Relaxed crystal structures

BaSi(PO4)N (P3221), relaxed in r2SCAN+rVV10:
{"group": "P3_221", "cell": {"a": 7.176, "c": 7.708}, "sites": [["Ba", "3a", 0.3864, 0, "2/3"], ["Si", "3a", 0.9127, 0, "2/3"], ["P", "3b", 0.4049, 0, "1/6"], ["N", "3b", 0.9218, 0, "1/6"], ["O", "6c", 0.1533, 0.3425, 0.9411], ["O", "6c", 0.1326, 0.5727, 0.7017]]}

Ba2(PO4)Br (Pbcm), relaxed in r2SCAN+rVV10:
{"group": "Pbcm", "cell": {"a": 6.696, "b": 7.704, "c": 11.748}, "sites": [["Ba", "4c", 0.6214, 0.25, 0], ["Ba", "4d", 0.1082, 0.4599, 0.25], ["P", "4c", 0.123, 0.25, 0], ["Br", "4d", 0.4143, 0.0576, 0.25], ["O", "8e", 0.985, 0.2183, 0.1041], ["O", "8e", 0.2579, 0.4064, 0.0285]]}

Ba2(PO4)I (Pbcm), relaxed in r2SCAN+rVV10:
{"group": "Pbcm", "cell": {"a": 6.843, "b": 7.704, "c": 11.932}, "sites": [["Ba", "4c", 0.6276, 0.25, 0], ["Ba", "4d", 0.1044, 0.4563, 0.25], ["P", "4c", 0.1256, 0.25, 0], ["I", "4d", 0.4025, 0.04, 0.25], ["O", "8e", 0.9895, 0.2147, 0.1019], ["O", "8e", 0.2584, 0.4049, 0.0309]]}

Ba2(PO4)I (P21/c), relaxed in r2SCAN+rVV10:
{"group": "P2_1/c", "cell": {"a": 9.217, "b": 9.219, "c": 8.818, "beta": 110.53}, "sites": [["Ba", "4e", 0.1632, 0.1916, 0.0371], ["Ba", "4e", 0.2532, 0.6737, 0.9468], ["P", "4e", 0.0363, 0.5561, 0.2362], ["O", "4e", 0.0648, 0.1025, 0.7031], ["O", "4e", 0.0961, 0.5824, 0.4215], ["O", "4e", 0.1164, 0.6675, 0.1616], ["O", "4e", 0.1413, 0.0844, 0.3305], ["I", "4e", 0.4906, 0.0736, 0.7638]]}

Ba2(PO4)I (Pbca), relaxed in r2SCAN+rVV10:
{"group": "Pbca", "cell": {"a": 17.497, "b": 9.232, "c": 8.824}, "sites": [["Ba", "8c", 0.0802, 0.1924, 0.9784], ["Ba", "8c", 0.125, 0.6737, 0.8524], ["P", "8c", 0.0187, 0.5553, 0.2232], ["O", "8c", 0.0331, 0.1035, 0.6812], ["O", "8c", 0.0478, 0.5824, 0.3866], ["O", "8c", 0.0586, 0.6654, 0.1185], ["O", "8c", 0.0688, 0.0837, 0.2794], ["I", "8c", 0.2486, 0.0772, 0.5515]]}

Ba2(PO4)I (I4/mcm), relaxed in r2SCAN+rVV10:
{"group": "I4/mcm", "cell": {"a": 8.352, "c": 8.983}, "sites": [["Ba", "8h", 0.1982, 0.6982, 0], ["I", "4a", 0, 0, 0.25], ["P", "4b", 0, 0.5, 0.25], ["O", "16l", 0.1068, 0.6068, 0.3478]]}
